Relaxed structures: amorphous Hf50Lu39Si11 oxide

A learned potential made each cell by melting and quenching, and DFT then relaxed it at 0 K.

A cell of the glass, with its volume free (Hf18Lu14O65Si4), relaxed in r2SCAN+rVV10:
101
Lattice="10.9792 0 0 0 10.9792 0 0 0 10.9792" pbc="T T T"
Lu 3.383 8.834 0.091
O 10.709 0.188 0.251
Lu 2.912 1.341 0.319
O 6.848 3.161 0.539
Hf 3.265 5.174 0.503
O 4.501 6.905 0.773
Hf 8.166 8.94 0.844
O 1.54 7.889 1.011
O 4.855 0.961 1.187
O 1.039 2.213 1.237
O 8.761 5.623 1.184
O 9.312 2.198 1.313
Si 10.683 1.348 1.416
O 3.44 3.316 1.366
O 2.305 10.398 1.414
O 7.168 10.667 1.426
Hf 0.422 9.439 1.534
O 4.805 9.455 2.076
Si 5.697 10.858 2.088
Hf 8.626 3.946 2.242
Lu 5.387 2.814 2.28
O 2.128 5.584 2.262
O 7.164 7.874 2.348
O 9.568 9.016 2.273
Hf 5.328 7.102 2.587
O 10.806 0.457 2.787
Lu 1.547 3.592 2.829
O 5.143 5.096 2.789
O 10.36 4.045 3.167
O 7.372 2.894 3.345
Hf 3.099 9.823 3.321
O 5.767 0.6 3.523
O 3.601 7.663 3.482
O 1.262 8.978 3.455
O 2.996 0.732 3.848
Hf 1.731 6.901 3.753
O 8.174 5.439 3.958
O 10.724 6.743 4.012
Lu 8.821 8.044 4.014
O 4.905 2.817 4.441
O 0.878 2.481 4.662
O 2.093 4.862 4.663
Hf 10.826 0.701 4.826
Lu 4.316 4.877 4.81
Hf 9.986 5.106 4.927
O 5.665 6.734 4.921
O 4.372 9.771 4.983
O 9.886 9.819 5.144
O 7.292 8.895 5.248
Hf 4.384 0.896 5.307
Hf 6.994 2.708 5.292
O 9.139 1.488 5.714
O 1.981 7.547 5.809
Hf 7.19 5.776 5.927
O 9.105 6.692 5.982
O 1.272 10.934 6.001
O 6.364 1.072 6.135
O 8.386 4.008 6.15
Hf 5.486 8.556 6.076
O 5.865 4.281 6.167
Hf 1.586 3.454 6.277
O 3.252 2.251 6.533
Lu 0.445 9.018 6.521
Lu 8.117 10.541 6.528
O 10.871 4.489 6.637
O 2.928 4.882 7.138
O 3.969 10.938 7.232
O 4.413 7.468 7.452
O 6.373 9.615 7.532
O 0.714 2.139 7.581
Hf 2.513 6.786 7.615
Lu 9.618 2.757 7.679
O 7.03 6.705 7.661
O 9.462 9.182 7.724
Hf 2.23 0.688 7.976
O 0.484 7.244 8.03
Lu 9.168 7.151 8.043
Lu 4.216 3.492 8.298
O 0.924 10.169 8.448
O 9.155 0.798 8.501
O 6.234 3.372 8.645
Hf 5.153 10.488 8.902
O 2.904 2.151 9.294
Lu 5.564 6.884 9.389
Hf 10.103 10.222 9.361
O 2.688 7.459 9.525
O 6.087 0.976 9.643
O 8.591 3.13 9.621
O 4.321 5.086 9.732
O 9.685 5.88 9.704
O 3.235 10.646 9.768
Si 7.088 3.673 9.933
O 7.073 5.288 10.131
O 5.309 8.894 10.083
O 8.245 10.096 10.204
Lu 0.676 6.862 10.26
O 7.775 7.511 10.423
Lu 7.887 1.14 10.624
O 1.58 5.024 10.607
Si 8.415 6.039 10.673
O 10.298 8.642 10.784

A cell of the glass, with its volume free (Hf18Lu14O65Si4), relaxed in r2SCAN+rVV10:
101
Lattice="10.7825 0 0 0 10.7825 0 0 0 10.7825" pbc="T T T"
O 10.47 3.46 0.034
O 9.774 0.938 0.228
O 7.457 3.16 0.184
O 5.155 4.592 0.205
O 2.481 2.828 0.478
O 9.885 5.995 0.537
Si 2.576 6.838 0.676
O 1.59 0.335 0.841
O 4.981 1.49 0.765
O 1.674 8.175 0.75
O 6.819 8.627 0.976
O 9.488 9.003 1.133
Hf 9.106 2.699 1.166
Lu 5.717 6.646 1.324
O 3.884 10.003 1.353
Hf 5.828 3.25 1.545
Hf 5.904 10.339 1.485
Hf 3.107 1.496 1.816
Hf 10.672 10.434 1.78
O 7.915 6.6 1.874
Si 9.389 5.858 2.066
O 3.172 6.269 2.084
O 9.518 4.286 2.554
O 9.923 1.479 2.665
O 4.118 3.177 2.67
O 6.298 4.87 2.691
Hf 8.197 8.504 2.769
O 7.341 2.432 2.855
O 7.316 10.437 2.853
O 5.358 8.125 3.04
O 1.328 9.716 3.033
O 9.969 6.952 3.115
O 4.378 0.474 3.414
O 1.972 1.914 3.502
Lu 3.437 9.225 3.504
O 9.625 9.848 3.614
Lu 3.188 4.814 3.721
Lu 0.159 2.861 4.036
Hf 8.389 0.884 4.052
Hf 6.935 3.991 4.433
O 1.059 4.731 4.515
O 7.784 8.112 4.676
O 5.178 5.273 4.916
Hf 0.506 9.622 4.888
Hf 3.594 1.473 5.029
Lu 5.858 7.29 4.986
O 1.461 7.667 4.954
Lu 10.368 6.346 5.148
O 10.351 0.82 5.193
O 8.516 5.13 5.196
O 2.553 10.367 5.196
O 5.532 2.624 5.257
O 8.223 2.562 5.262
O 3.194 3.463 5.388
O 3.924 8.042 5.443
O 7.426 0.117 5.608
Si 2.607 7.367 6.098
O 10.038 8.333 6.193
O 10.626 2.907 6.284
O 2.846 5.776 6.358
O 1.85 1.691 6.622
O 4.539 0.786 6.745
Si 0.247 1.227 6.716
Hf 4.708 4.306 6.705
Lu 7.892 9.124 6.687
Hf 6.618 1.655 6.765
Hf 1.62 3.969 6.765
O 6.787 4.155 6.849
O 0.649 10.32 6.84
Hf 8.934 3.976 6.928
O 6.329 7.819 7.039
O 10.721 5.286 7.067
O 2.163 8.14 7.459
Lu 2.817 10.45 7.478
O 3.307 3.5 7.821
O 8.192 2.286 7.901
O 6.708 0.039 8.062
Hf 0.127 8.671 8.1
O 10.473 1.249 8.254
O 4.867 5.462 8.378
O 5.608 2.545 8.599
O 8.997 9.286 8.674
O 1.168 3.74 8.794
O 8.828 4.785 8.801
Lu 5.244 7.508 8.827
O 4.3 9.529 9.067
Lu 8.542 0.586 9.233
O 10.436 7.12 9.171
Lu 6.731 4.44 9.285
O 1.213 9.853 9.28
Hf 5.188 0.756 9.353
O 3.113 0.857 9.437
Hf 10.703 5.135 9.585
Lu 3.305 4.179 9.816
Lu 0.982 1.761 9.97
O 6.799 6.629 9.992
Lu 8.655 7.691 10.41
O 1.909 5.717 10.476
Hf 2.757 9.57 10.519
O 6.789 0.199 10.586
O 3.943 7.443 10.698

A cell of the glass, with its volume free (Hf18Lu14O65Si4), relaxed in r2SCAN+rVV10:
101
Lattice="10.9263 0 0 0 10.9263 0 0 0 10.9263" pbc="T T T"
O 3.341 10.677 0.094
Lu 1.145 0.266 0.324
Hf 1.92 3.531 0.463
Hf 6.674 5.387 0.488
O 2.941 7.669 0.507
O 5.547 1.706 0.643
O 7.629 7.257 0.644
O 0.17 4.36 0.793
Lu 9.543 8.48 0.814
O 10.076 10.6 0.851
O 8.545 4.703 0.992
O 0.253 7.189 1.068
O 3.923 3.913 1.153
O 5.619 8.842 1.269
Si 5.11 2.902 1.633
Hf 3.466 6.039 1.564
Hf 3.551 9.203 1.627
O 5.429 6.279 1.734
Lu 6.39 10.855 1.666
O 1.851 2.025 1.794
O 6.414 3.804 1.976
O 8.087 9.49 2.189
O 1.968 10.259 2.308
O 9.948 2.182 2.407
Hf 10.814 5.812 2.425
Hf 8.391 3.347 2.653
O 1.912 5.283 2.684
Hf 6.925 7.76 2.721
Lu 9.517 0.138 2.873
O 7.575 1.283 2.865
O 4.491 10.576 2.914
O 4.628 2.196 3.019
O 9.056 7.183 3.018
O 3.535 7.688 3.08
Hf 2.883 1.068 3.294
O 9.837 4.479 3.561
O 0.64 0.819 3.947
Lu 0.452 2.933 3.914
O 6.635 6.204 3.989
O 0.434 6.739 4.195
O 6.495 8.853 4.339
O 10.172 9.488 4.414
Lu 6.163 1.852 4.526
O 2.486 2.77 4.515
O 7.731 3.252 4.598
O 4.291 4.989 4.703
Lu 2.484 6.584 4.719
Lu 4.389 9.223 4.788
Hf 9.725 7.628 4.888
O 3.02 0.079 5.087
Hf 1.058 10.183 5.114
Si 5.586 5.925 5.163
O 2.209 8.572 5.495
O 5.975 0.118 5.614
O 4.656 7.165 5.742
O 10.612 3.153 6.047
O 4.908 2.53 6.088
Hf 3.395 3.738 6.125
O 1.626 5.028 6.196
O 8.269 7.854 6.224
Lu 8.284 4.048 6.41
O 6.55 5.366 6.375
O 9.914 5.681 6.541
Hf 6.927 9.443 6.574
O 0.726 0.119 6.816
Si 0.185 4.574 6.78
Lu 4.183 0.667 6.902
O 4.85 9.386 6.946
O 10.594 8.344 7.22
O 2.568 2.275 7.34
O 4.206 5.074 7.628
O 7.981 10.67 7.682
O 6.962 3.101 7.793
Lu 4.351 7.507 7.998
Hf 0.828 1.876 8.068
Hf 9.018 7.261 8.134
O 6.816 8.062 8.184
Hf 1.049 9.394 8.237
O 0.175 3.908 8.304
Hf 6.059 4.849 8.378
O 2.798 10.493 8.432
O 2.247 7.677 8.483
O 8.139 5.419 8.667
O 4.929 0.751 8.96
O 0.184 0.252 9.157
O 10.477 6.377 9.406
Si 3.996 10.487 9.545
Lu 9.029 10.894 9.541
Lu 6.664 1.885 9.604
O 4.727 9.042 9.604
O 8.79 8.631 9.697
O 8.853 2.154 9.811
O 5.72 6.449 9.787
O 1.515 2.211 9.991
Lu 9.616 4.268 10.029
O 6.133 3.89 10.166
Hf 1.318 6.999 10.184
Hf 6.637 8.501 10.192
O 0.766 9.011 10.197
O 7.065 10.552 10.52
O 2.472 5.382 10.711

A cell of the glass, with its volume free (Hf18Lu14O65Si4), relaxed in r2SCAN+rVV10:
101
Lattice="10.8683 0 0 0 10.8683 0 0 0 10.8683" pbc="T T T"
Hf 3.293 0.022 0.027
O 9.798 2.135 0.027
Hf 6.909 5.543 0.344
O 1.61 1.061 0.495
Lu 9.103 10.823 0.523
O 3.502 5.138 0.625
O 2.676 9.096 0.728
Hf 1.47 5.033 0.754
Si 6.43 9.669 0.787
O 10.719 9.104 0.894
O 4.733 2.868 1.156
Lu 3.949 7.318 1.166
Hf 9.341 3.461 1.546
O 1.808 6.82 1.534
O 5.772 8.459 1.632
O 7.07 10.804 1.708
O 3.675 0.52 2.147
O 2.164 3.521 2.095
O 10.746 5.003 2.094
O 8.082 5.141 2.053
O 5.545 5.728 2.159
Hf 1.186 8.627 2.201
O 7.822 2.493 2.354
Hf 1.752 1.357 2.473
Hf 4.075 4.282 2.531
Lu 5.747 1.382 2.626
O 9.568 0.21 2.733
O 10.798 2.407 2.683
O 8.536 7.719 2.697
O 1.596 10.325 3.296
Hf 9.466 6.133 3.385
O 3.482 8.031 3.397
Lu 6.533 7.656 3.521
O 5.163 3.203 3.692
Lu 7.062 4.115 3.801
O 0.127 7.801 3.754
Lu 0.971 4.014 3.92
O 2.914 5.44 3.9
Lu 9.29 9.379 3.996
Hf 9.356 1.67 4.132
O 9.218 3.912 4.082
O 7.23 9.46 4.231
O 2.255 2.151 4.276
Hf 3.569 10.17 4.281
O 5.156 0.377 4.4
O 7.776 6.066 4.63
Si 3.534 6.829 4.587
O 7.402 1.933 4.862
O 5.096 6.461 4.938
O 10.79 5.64 4.99
O 10.854 2.627 5.405
O 9.585 0.195 5.467
O 4.511 9.034 5.611
O 2.539 7.278 5.807
O 6.461 4.031 6.042
Hf 0.484 7.403 6.011
O 9.76 8.546 5.979
Lu 6.362 10.119 6
O 2.635 10.785 5.966
Hf 1.621 1.66 6.167
Si 6.965 2.507 6.335
Lu 9.741 4.259 6.444
Hf 6.646 6.136 6.416
O 7.12 8.012 6.498
O 5.989 1.477 7.123
O 8.338 2.683 7.189
O 2.169 3.21 7.238
O 0.236 5.922 7.443
Lu 3.227 9.177 7.421
Hf 9.917 10.113 7.362
O 0.344 0.868 7.454
O 0.972 8.831 7.465
O 8.327 5.53 7.613
O 7.933 10.331 7.771
O 5.417 6.701 7.89
O 5.367 9.677 8.136
Hf 1.524 4.637 8.443
O 10.523 3.646 8.519
Lu 7.279 8.385 8.637
O 3.616 5.043 8.825
O 9.656 8.063 8.752
Hf 5.972 0.531 8.957
Si 4.306 6.529 9.027
O 3.092 7.597 9.037
Hf 9.551 6.128 9.153
O 2.356 10.412 9.204
Lu 8.355 2.989 9.324
Lu 0.599 1.581 9.497
O 10.34 10.555 9.502
O 4.289 1.593 9.583
Lu 0.837 8.811 9.727
O 7.464 1.227 9.988
O 6.228 4.06 10.005
O 0.601 5.948 10.009
O 7.832 6.781 10.047
O 1.93 3.52 10.121
Hf 4.249 3.501 10.222
O 5.218 6.693 10.386
O 8.841 4.602 10.649
O 7.591 9.36 10.582
O 5.239 10.33 10.74

A cell of the glass, with its volume free (Hf18Lu14O65Si4), relaxed in r2SCAN+rVV10:
101
Lattice="11.0557 0 0 0 11.0557 0 0 0 11.0557" pbc="T T T"
O 5.237 8.426 0.109
Lu 0.964 3.9 0.44
O 2.648 8.568 0.413
O 10.759 8.853 0.429
O 7.69 2.233 0.513
O 4.51 0.089 0.653
Hf 3.385 1.89 0.682
Hf 10.136 6.887 0.717
O 3.175 3.859 0.946
O 4.268 6.116 0.9
Si 3.982 7.714 0.944
Lu 9.075 10.281 1.034
O 8.151 8.127 1.054
Hf 6.405 1.129 1.383
O 0.439 5.713 1.427
O 2.255 1.032 2.139
O 4.836 2.168 2.288
Lu 3.071 10.105 2.327
O 0.357 3.088 2.408
O 7.306 10.744 2.431
O 4.061 8.127 2.545
O 9.843 0.512 2.733
O 9.354 6.611 2.659
Si 8.316 7.866 2.671
Lu 3.971 4.551 2.87
Hf 0.598 1.282 3.191
O 9.211 9.125 3.211
O 1.131 10.085 3.267
O 7.068 2.04 3.401
Lu 10.886 4.997 3.367
O 7.028 7.504 3.519
O 8.689 4.309 3.616
O 2.198 5.137 3.707
O 4.421 10.743 3.783
Hf 8.347 0.105 4.149
O 5.411 5.622 4.212
Si 8.028 3.017 4.303
Hf 5.12 1.429 4.354
O 0.319 7.191 4.422
Hf 11.006 9.073 4.416
Lu 5.016 7.815 4.49
O 4.434 3.261 4.746
Lu 7.578 5.819 4.883
O 9.084 1.94 4.952
O 1.189 1.415 5.071
O 6.691 0.558 5.417
O 0.112 4.322 5.388
O 9.519 10.114 5.454
O 7.267 3.707 5.615
Lu 1.621 5.985 5.608
O 6.461 8.984 5.654
O 3.647 6.63 5.94
Hf 4.681 4.77 6.109
O 0.886 9.671 6.194
O 4.213 0.858 6.294
Hf 1.244 2.966 6.351
O 8.843 6.934 6.365
O 3.833 9.342 6.425
O 2.746 4.246 6.507
O 6.097 6.474 6.593
Hf 5.598 10.435 6.737
Lu 8.929 2.92 7.122
Hf 2.444 10.733 7.114
Hf 7.378 7.975 7.245
Hf 10.222 10.048 7.385
O 2.16 1.617 7.745
O 0.749 5.885 7.664
O 9.662 0.858 7.77
O 10.959 3.056 7.768
Lu 4.217 7.544 7.807
O 8.132 9.886 7.77
O 4.91 4.032 7.999
Lu 4.296 2.033 8.221
O 5.732 8.94 8.339
O 8.59 4.585 8.374
Lu 9.722 6.315 8.377
O 5.934 0.458 8.504
O 10.496 8.464 8.575
O 0.912 10.495 8.684
O 7.777 2.321 8.841
O 2.314 7.598 8.845
O 3.541 10.509 8.851
Si 1.544 6.141 9.031
O 7.93 7.393 9.032
Hf 8.02 0.404 9.131
Lu 0.161 1.577 9.318
O 4.983 6.388 9.386
O 2.378 4.953 9.701
Hf 0.954 8.841 9.904
Hf 5.155 10.132 10.012
O 0.36 6.662 10.067
O 4.623 2.516 10.247
Hf 4.485 4.663 10.244
O 9.672 0.197 10.297
Hf 8.281 3.748 10.269
O 10.246 3.242 10.47
O 1.715 1.953 10.694
Lu 6.789 6.802 10.655
O 6.435 4.663 10.809
O 8.887 5.728 10.805
O 7.013 10.727 10.803

A cell of the glass, with its volume free (Hf18Lu14O65Si4), relaxed in r2SCAN+rVV10:
101
Lattice="10.9398 0 0 0 10.9398 0 0 0 10.9398" pbc="T T T"
O 8.118 7.287 0.262
Lu 5.551 0.595 0.473
Lu 3.477 8.431 0.496
O 8.695 3.863 0.675
Lu 0.294 10.791 0.683
Hf 2.441 2.358 0.826
O 6.535 5.41 0.756
O 0.057 2.449 0.982
O 0.637 5.545 1.391
Lu 9.989 7.025 1.43
O 7.973 9.633 1.427
Si 7.695 4.726 1.637
Lu 6.335 7.785 1.614
O 1.877 0.661 1.788
O 4.318 6.912 1.759
O 10.755 8.977 1.823
O 5.01 9.692 1.817
O 7.107 1.07 2.004
O 4.291 1.666 2.051
O 9.759 0.624 2.22
Si 8.263 0.002 2.383
O 8.591 5.786 2.539
O 1.834 3.265 2.554
O 2.6 8.595 2.741
O 7.004 3.94 2.844
Hf 0.353 1.866 3.186
Lu 3.598 10.742 3.236
Hf 1.011 4.97 3.325
Lu 5.896 2.244 3.437
Hf 0.847 8.882 3.54
O 10.389 3.683 3.632
Hf 4.002 7.077 3.697
O 6.052 7.322 3.683
O 3.096 5.191 3.825
O 0.309 6.918 3.821
O 1.057 10.877 3.863
O 8.12 10.495 3.981
Lu 8.493 4.5 4.44
O 5.494 0.316 4.484
O 4.283 8.925 4.633
Lu 6.422 9.196 4.636
O 7.723 2.46 4.836
O 1.799 2.243 4.886
O 10.261 1.194 5.02
O 4.612 2.738 5.152
Hf 2.955 3.886 5.434
O 3.108 0.053 5.543
O 1.091 4.762 5.525
Hf 8.417 0.844 5.615
O 1.2 9.05 5.558
O 2.987 6.964 5.695
Hf 1.155 0.601 5.859
O 7.155 5.165 6.046
O 7.796 8.478 5.987
O 9.702 5.713 6.161
Lu 0.763 6.904 6.214
Hf 4.763 1.089 6.31
Hf 3.216 8.972 6.354
O 6.663 0.649 6.938
Hf 8.493 7.092 7.11
O 0.515 2.105 7.281
Si 7.372 4.222 7.332
O 3.458 4.342 7.259
O 8.652 3.166 7.423
Lu 10.761 4.125 7.37
O 9.11 0.484 7.549
O 4.808 7.89 7.456
O 4.301 10.307 7.612
O 6.204 3.164 7.726
O 10.21 7.921 7.7
O 3.546 1.738 7.834
O 2.092 8.079 7.789
O 1.309 10.636 7.829
Lu 3.433 6.311 8.065
O 1.107 5.662 8.213
O 7.832 5.381 8.45
Hf 10.734 0.874 8.656
Hf 7.476 1.583 8.651
O 7.396 7.963 8.696
Hf 5.625 9.187 8.756
Lu 4.422 3.323 9.109
Hf 2.931 0.261 9.156
O 5.043 5.407 9.236
Hf 0.741 8.404 9.189
O 7.005 10.61 9.565
O 10.322 10.006 9.748
O 10.612 4.011 9.765
Hf 6.669 6.267 9.882
O 9.275 1.794 9.962
O 1.287 1.255 10.064
O 6.282 2.211 10.073
O 2.467 6.986 10.094
O 4.353 10.063 10.101
Lu 8.456 9.144 10.215
Hf 1.177 5.432 10.315
O 3.8 1.587 10.446
O 10.724 7.118 10.357
O 5.52 7.916 10.416
O 2.598 3.998 10.504
O 1.846 9.62 10.451
Si 9.893 3.049 10.881
